Relaxed crystal structures

LaNiGe3 (Cmmm), relaxed in r2SCAN:
{"group": "Cmmm", "cell": {"a": 21.947, "b": 4.176, "c": 4.231}, "sites": [["La", "4h", 0.1677, 0, 0.5], ["Ni", "4g", 0.3926, 0, 0], ["Ge", "4g", 0.284, 0, 0], ["Ge", "4g", 0.0562, 0, 0], ["Ge", "4h", 0.4439, 0, 0.5]]}

Lu5Ni2Bi (I4/mcm), relaxed in r2SCAN:
{"group": "I4/mcm", "cell": {"a": 7.471, "c": 13.293}, "sites": [["Lu", "4c", 0, 0, 0], ["Lu", "16l", 0.1557, 0.6557, 0.1334], ["Ni", "8h", 0.3669, 0.8669, 0], ["Bi", "4a", 0, 0, 0.25]]}

Ho2NiSi (P21/m), relaxed in r2SCAN:
{"group": "P2_1/m", "cell": {"a": 5.722, "b": 4.06, "c": 7.65, "beta": 110.45}, "sites": [["Ho", "2e", 0.2228, 0.25, 0.4454], ["Ho", "2e", 0.2235, 0.25, 0.912], ["Ni", "2e", 0.6083, 0.25, 0.2782], ["Si", "2e", 0.6562, 0.25, 0.7894]]}

Ho2NiSi (Amm2), relaxed in r2SCAN:
{"group": "Amm2", "cell": {"a": 4.02, "b": 3.929, "c": 10.499}, "sites": [["Ho", "2a", 0, 0, 0.139], ["Ho", "2b", 0.5, 0, 0.8602], ["Si", "2a", 0, 0, 0.4317], ["Ni", "2b", 0.5, 0, 0.5656]]}
